Relaxed crystal structures

LiSrGaAs2 (I-4m2), relaxed in r2SCAN:
{"group": "I-4m2", "cell": {"a": 4.034, "c": 13.269}, "sites": [["Sr", "2a", 0, 0, 0], ["Li", "2c", 0, 0.5, 0.25], ["Ga", "2d", 0, 0.5, 0.75], ["As", "4e", 0, 0, 0.367]]}

LiSrGaAs2 (Cmme), relaxed in r2SCAN:
{"group": "Cmme", "cell": {"a": 13.289, "b": 5.91, "c": 5.669}, "sites": [["Ga", "4a", 0.25, 0, 0], ["Li", "4b", 0.25, 0, 0.5], ["Sr", "4g", 0, 0.25, 0.2389], ["As", "8n", 0.3647, 0.25, 0.2368]]}

LiSrInAs2 (I-4m2), relaxed in r2SCAN:
{"group": "I-4m2", "cell": {"a": 4.175, "c": 13.646}, "sites": [["Sr", "2a", 0, 0, 0], ["Li", "2c", 0, 0.5, 0.25], ["In", "2d", 0, 0.5, 0.75], ["As", "4e", 0, 0, 0.374]]}

LiSrInAs2 (P3m1), relaxed in r2SCAN:
{"group": "P3m1", "cell": {"a": 4.402, "c": 7.453}, "sites": [["Sr", "1a", 0, 0, 0], ["As", "1b", "1/3", "2/3", 0.28], ["As", "1c", "2/3", "1/3", 0.769], ["Li", "1b", "1/3", "2/3", 0.6715], ["In", "1c", "2/3", "1/3", 0.4229]]}

LiSrGaAs2 (P3m1), relaxed in r2SCAN:
{"group": "P3m1", "cell": {"a": 4.262, "c": 7.284}, "sites": [["Sr", "1a", 0, 0, 0], ["As", "1b", "1/3", "2/3", 0.2908], ["As", "1c", "2/3", "1/3", 0.7535], ["Li", "1b", "1/3", "2/3", 0.6567], ["Ga", "1c", "2/3", "1/3", 0.4245]]}

LiSrAlAs2 (I-4m2), relaxed in r2SCAN:
{"group": "I-4m2", "cell": {"a": 4.033, "c": 13.265}, "sites": [["Sr", "2a", 0, 0, 0], ["Li", "2c", 0, 0.5, 0.25], ["Al", "2d", 0, 0.5, 0.75], ["As", "4e", 0, 0, 0.3643]]}

LiSrScAs2 (I-4m2), relaxed in r2SCAN:
{"group": "I-4m2", "cell": {"a": 4.233, "c": 13.237}, "sites": [["Sr", "2a", 0, 0, 0], ["Li", "2c", 0, 0.5, 0.25], ["Sc", "2d", 0, 0.5, 0.75], ["As", "4e", 0, 0, 0.3662]]}

LiSrAlAs2 (P2/m), relaxed in r2SCAN:
{"group": "P2/m", "cell": {"a": 7.488, "b": 4.196, "c": 7.259, "beta": 89.99}, "sites": [["Sr", "1a", 0, 0, 0], ["Sr", "1e", 0.5, 0.5, 0], ["Al", "2m", 0.3361, 0, 0.6215], ["Li", "2n", 0.834, 0.5, 0.622], ["As", "2m", 0.3447, 0, 0.2794], ["As", "2n", 0.8264, 0.5, 0.2656]]}

LiSrAlAs2 (Pmc21), relaxed in r2SCAN:
{"group": "Pmc2_1", "cell": {"a": 4.096, "b": 10.704, "c": 10.104}, "sites": [["Sr", "2a", 0, 0.0653, 0.2514], ["Sr", "2b", 0.5, 0.4391, 0.746], ["Al", "2a", 0, 0.3458, 0.0365], ["Al", "2a", 0, 0.7814, 0.0872], ["Li", "2b", 0.5, 0.1445, 0.9471], ["Li", "2b", 0.5, 0.691, 0.9066], ["As", "2a", 0, 0.4299, 0.4817], ["As", "2b", 0.5, 0.0938, 0.5189], ["As", "2a", 0, 0.7769, 0.3288], ["As", "2b", 0.5, 0.7212, 0.6578]]}

LiSrGaAs2 (P2/m), relaxed in r2SCAN:
{"group": "P2/m", "cell": {"a": 7.491, "b": 4.219, "c": 7.237, "beta": 90.52}, "sites": [["Sr", "1a", 0, 0, 0], ["Sr", "1e", 0.5, 0.5, 0], ["Ga", "2m", 0.3319, 0, 0.6259], ["Li", "2n", 0.8285, 0.5, 0.6196], ["As", "2m", 0.3453, 0, 0.2794], ["As", "2n", 0.8326, 0.5, 0.263]]}
